Relaxed point defects in V2Ti2GaC3 (P63/mmc)

Each is one defect in a periodic cell, named by the atoms that it adds and removes. Nearby atoms may have rearranged, and its site needn't be the most stable one. Unless it was free, the lattice is the bulk crystal's, which may come from another functional.

One C vacancy (C53Ga18Ti36V36), relaxed in r2SCAN:
143
Lattice="-8.9875 0 0 4.4937 -7.7834 0 0 0 22.6777" pbc="T T T"
C -3.007 -5.208 0
C 3.007 -5.208 0
C -4.494 -2.594 0.008
C -1.487 -2.575 0
C 1.487 -2.575 0
C -6.014 0 0
C -2.974 0 0
Ti -1.51 -6.061 1.214
Ti 1.51 -6.061 1.214
Ti -5.989 -3.458 1.236
Ti -2.998 -3.458 1.236
Ti 0 -3.445 1.214
Ti -4.494 -0.867 1.236
Ti -4.494 -5.993 1.307
Ti -7.437 -0.895 1.307
Ti -1.55 -0.895 1.307
C -3 -6.921 2.562
C 0 -6.917 2.573
C 3 -6.921 2.562
C -4.494 -4.331 2.562
C -1.497 -4.325 2.573
C 1.497 -4.325 2.573
C -5.997 -1.726 2.562
C -2.99 -1.726 2.562
C 0 -1.725 2.562
V -1.492 -7.774 3.611
V 1.492 -7.774 3.611
V -2.985 -5.189 3.611
V 0 -5.189 3.589
V 2.985 -5.189 3.611
V -4.494 -2.594 3.608
V -1.493 -2.604 3.611
V 1.493 -2.604 3.611
V 0 0 3.585
Ga -4.494 -6.057 5.672
Ga -1.493 -6.051 5.675
Ga 1.493 -6.051 5.675
Ga -5.991 -3.459 5.671
Ga -2.997 -3.459 5.671
Ga 0 -3.465 5.675
Ga -7.493 -0.863 5.672
Ga -4.494 -0.866 5.671
Ga -1.495 -0.863 5.672
V -2.995 -5.189 7.74
V 0 -5.189 7.744
V 2.995 -5.189 7.74
V -4.494 -2.594 7.739
V -1.497 -2.595 7.74
V 1.497 -2.595 7.74
V -5.992 0 7.74
V -2.996 0 7.74
V 0 0 7.74
C -2.996 -6.918 8.767
C 0 -6.919 8.767
C 2.996 -6.918 8.767
C -4.494 -4.324 8.766
C -1.498 -4.324 8.767
C 1.498 -4.324 8.767
C -5.992 -1.73 8.766
C -2.996 -1.73 8.766
C 0 -1.73 8.767
Ti -4.494 -6.054 10.11
Ti -1.498 -6.054 10.11
Ti 1.498 -6.054 10.11
Ti -5.992 -3.459 10.109
Ti -2.996 -3.459 10.109
Ti 0 -3.459 10.11
Ti -7.49 -0.865 10.11
Ti -4.494 -0.865 10.109
Ti -1.498 -0.865 10.11
C -2.996 -5.189 11.339
C 0 -5.189 11.339
C 2.996 -5.189 11.339
C -4.494 -2.594 11.339
C -1.498 -2.594 11.339
C 1.498 -2.594 11.339
C -5.992 0 11.339
C -2.996 0 11.339
C 0 0 11.339
Ti -2.996 -6.919 12.568
Ti 0 -6.919 12.569
Ti 2.996 -6.919 12.568
Ti -4.494 -4.324 12.568
Ti -1.498 -4.324 12.569
Ti 1.498 -4.324 12.569
Ti -5.992 -1.73 12.568
Ti -2.996 -1.73 12.568
Ti 0 -1.73 12.568
C -4.494 -6.054 13.911
C -1.498 -6.054 13.912
C 1.498 -6.054 13.912
C -5.992 -3.459 13.91
C -2.995 -3.459 13.91
C 0 -3.459 13.912
C -7.489 -0.865 13.911
C -4.494 -0.864 13.91
C -1.498 -0.865 13.911
V -2.996 -5.189 14.938
V 0 -5.189 14.938
V 2.996 -5.189 14.938
V -4.494 -2.594 14.934
V -1.498 -2.594 14.938
V 1.498 -2.594 14.938
V -5.992 0 14.938
V -2.996 0 14.938
V 0 0 14.938
Ga -2.999 -6.92 17.006
Ga 0 -6.918 17.006
Ga 2.999 -6.92 17.006
Ga -4.494 -4.319 17.003
Ga -1.497 -4.325 17.006
Ga 1.497 -4.325 17.006
Ga -5.987 -1.732 17.003
Ga -3.001 -1.732 17.003
Ga 0 -1.726 17.006
V -5.987 -5.18 19.066
V -3.001 -5.18 19.066
V 0 -5.189 19.07
V -7.479 -2.595 19.066
V -4.494 -2.594 19.088
V -1.508 -2.595 19.066
V -5.986 -0.009 19.066
V -3.001 -0.009 19.066
V 0 0 19.093
C -4.494 -6.058 20.116
C -1.504 -6.057 20.116
C 1.504 -6.057 20.116
C -5.991 -3.459 20.104
C -2.997 -3.459 20.104
C 0 -3.453 20.116
C -7.493 -0.863 20.116
C -4.494 -0.866 20.104
C -1.494 -0.863 20.116
Ti -2.943 -6.888 21.371
Ti 0 -6.916 21.441
Ti 2.943 -6.888 21.371
Ti -1.496 -4.325 21.441
Ti 1.496 -4.325 21.441
Ti 0 -1.79 21.371
Ti -4.494 -4.339 21.464
Ti -6.004 -1.722 21.464
Ti -2.983 -1.722 21.464
C 0 -5.189 22.669
